Relaxed structures: amorphous Hf95Ge5 oxide

A learned potential made each cell by melting and quenching, and DFT then relaxed it at 0 K.

A cell of the glass, with its volume free (GeHf32O66), relaxed in r2SCAN+rVV10:
99
Lattice="10.6789 0 0 0 10.6789 0 0 0 10.6789" pbc="T T T"
O 7.021 7.566 0.22
O 4.376 7.815 0.676
O 1.319 7.983 0.7
Hf 3.334 9.739 0.734
O 1.601 10.537 0.749
Hf 5.435 1.708 0.79
Hf 4.069 4.703 0.81
Hf 7.681 9.441 0.824
O 5.942 3.796 0.882
Hf 8.31 6.173 1.013
Hf 1.263 2.978 1.102
O 10.275 1.857 1.188
O 6.972 0.587 1.444
O 3.389 2.867 1.37
O 9.776 10.112 1.591
O 10.298 6.253 1.661
O 4.44 0.342 2.065
O 8.726 8.037 2.072
Hf 0.158 8.368 2.244
O 8.363 4.493 2.262
O 1.155 4.388 2.436
O 4.458 5.438 2.545
Hf 4.78 7.468 2.561
O 3.219 8.831 2.625
O 6.293 8.972 2.557
O 6.717 6.363 2.673
O 1.569 1.72 2.809
O 5.519 2.401 2.845
Hf 10.425 0.836 3.069
Hf 6.451 4.277 3.07
Hf 6.321 0.294 3.441
Hf 3.459 1.802 3.417
Hf 10.155 4.796 3.374
O 0.844 9.895 3.481
O 8.199 0.968 3.639
Hf 7.632 7.849 3.843
O 1.03 7.485 3.893
O 10.022 2.884 4.075
O 9.098 6.346 4.207
O 3.966 7.335 4.467
Hf 2.455 8.948 4.524
O 3.29 0.144 4.623
O 7.502 3.377 4.601
O 2.988 3.001 4.885
O 5.452 4.65 4.934
O 6.649 9.573 4.905
O 5.481 1.343 5.032
Ge 8.708 2.026 5.031
O 9.062 8.713 4.956
O 10.055 0.716 5.207
O 0.479 5.228 5.28
O 6.709 7.113 5.546
Hf 10.418 7.257 5.488
Hf 4.863 6.363 5.919
Hf 1.726 3.875 6.046
Hf 6.087 3.089 6.124
O 0.953 8.999 6.232
Hf 4.486 0.157 6.403
O 3.571 8.962 6.368
O 7.798 1.983 6.623
O 3.264 5.176 6.55
Hf 7.596 8.784 6.607
O 0.658 2.25 6.903
Hf 10.674 0.27 7.064
O 9.277 7.39 7.113
O 4.708 2.071 7.35
O 8.83 10.189 7.337
O 6.188 10.193 7.412
O 2.748 0.367 7.548
O 6.534 4.583 7.53
O 9.598 4.598 7.76
O 4.418 7.025 7.837
Hf 2.275 8.854 7.989
O 1.942 3.881 8.156
O 6.982 7.587 8.19
Hf 8.431 6.092 8.356
Hf 3.247 5.51 8.601
O 1.703 6.911 8.636
Hf 7.547 0.441 8.7
Hf 10.647 3.231 8.682
O 9.644 1.457 8.794
Hf 3.133 1.919 8.808
O 0.717 9.943 8.769
Hf 6.226 4.001 9.417
O 3.633 9.077 9.415
O 4.173 3.585 9.474
Hf 5.453 7.943 9.535
O 6.655 2.031 9.654
O 1.357 1.951 9.842
O 5.033 5.766 9.885
O 9.496 6.826 9.904
O 6.298 9.838 9.978
O 8.782 10.124 9.976
O 7.774 5.027 10.053
O 4.009 0.879 10.248
Hf 10.605 0.32 10.449
O 0.112 4.249 10.436
Hf 0.672 6.314 10.49
O 2.435 5.289 10.569

A cell of the glass, with its volume free (GeHf32O66), relaxed in r2SCAN+rVV10:
99
Lattice="10.5749 0 0 0 10.5749 0 0 0 10.5749" pbc="T T T"
Hf 2.503 2.637 0.19
O 8.563 5.711 0.273
O 6.59 2.063 0.419
O 1.083 6.554 0.371
Hf 10.364 4.979 0.696
O 3.164 4.514 0.806
Hf 5.326 0.469 1.022
O 9.013 3.172 0.963
O 1.156 1.376 1.124
O 5.875 4.424 1.098
O 5.933 7.104 1.057
O 9.004 0.564 1.255
Ge 7.561 6.499 1.429
O 3.714 9.716 1.391
O 0.722 9.054 1.546
O 3.363 6.909 1.582
O 3.67 1.717 1.676
O 0.754 3.725 2.002
Hf 7.081 3.178 2.2
O 8.49 7.777 2.186
Hf 2.113 0.018 2.265
Hf 1.455 7.348 2.32
Hf 9.472 9.528 2.349
O 6.193 9.666 2.253
Hf 10.213 2.043 2.415
Hf 4.364 5.129 2.368
O 10.539 5.973 2.637
Hf 4.675 8.341 2.561
O 7.667 5.419 2.848
O 5.966 1.485 2.861
O 0.274 0.256 3.309
O 3.075 3.899 3.382
O 2.514 8.768 3.435
O 8.524 2.71 3.518
O 5.614 3.887 3.668
O 4.916 6.654 3.706
O 8.469 10.543 3.838
Hf 4.197 2.224 3.879
Hf 1.084 4.59 3.893
O 2.171 6.306 4.044
O 2.973 0.649 4.059
Hf 8.612 6.767 4.202
O 9.946 8.388 4.177
O 0.434 2.695 4.292
Hf 6.547 10.43 4.28
O 7.159 8.203 4.494
O 4.838 9.269 4.497
O 9.66 5.159 5.018
O 5.978 1.542 5.323
Hf 9.352 3.051 5.369
Hf 2.618 9.582 5.368
Hf 9.596 10.012 5.492
Hf 5.608 7.506 5.609
O 3.909 2.969 5.728
Hf 5.714 4.172 5.74
O 7.069 5.934 5.664
O 1.568 4.654 5.98
O 0.889 10.544 5.964
Hf 2.648 6.359 6.067
O 1.216 7.845 6.13
O 7.564 3.563 6.207
O 4.563 5.741 6.229
O 7.436 10.076 6.228
O 9.072 1.312 6.261
O 3.703 8.145 6.367
O 8.93 7.426 6.864
O 3.111 0.161 6.976
Hf 7.06 1.534 7.194
O 9.772 3.744 7.266
Hf 8.472 5.402 7.276
Hf 3.849 2.049 7.592
O 5.55 3.24 7.571
O 6.051 8.082 7.593
O 1.819 2.431 7.741
O 9.913 9.54 7.665
O 5.31 0.651 7.864
Hf 0.943 4.263 7.9
Hf 0.346 7.719 7.87
Hf 7.888 9.031 8.007
Hf 1.08 0.399 8.056
O 2.105 6.102 8.136
O 10.154 5.877 8.459
O 7.006 5.473 8.615
O 1.701 9.073 8.621
Hf 3.932 9.725 8.706
O 7.825 0.306 8.762
O 7.688 2.865 8.801
O 10.408 1.335 9.251
O 2.818 0.717 9.442
Hf 5.931 7.128 9.418
O 4.136 2.833 9.544
O 4.728 5.439 9.476
O 3.961 7.821 9.523
Hf 5.974 3.776 9.586
O 7.727 8.027 9.669
O 1.085 3.987 9.937
O 5.445 9.902 10.006
Hf 8.661 1.6 10.059
Hf 2.937 6.17 10.084
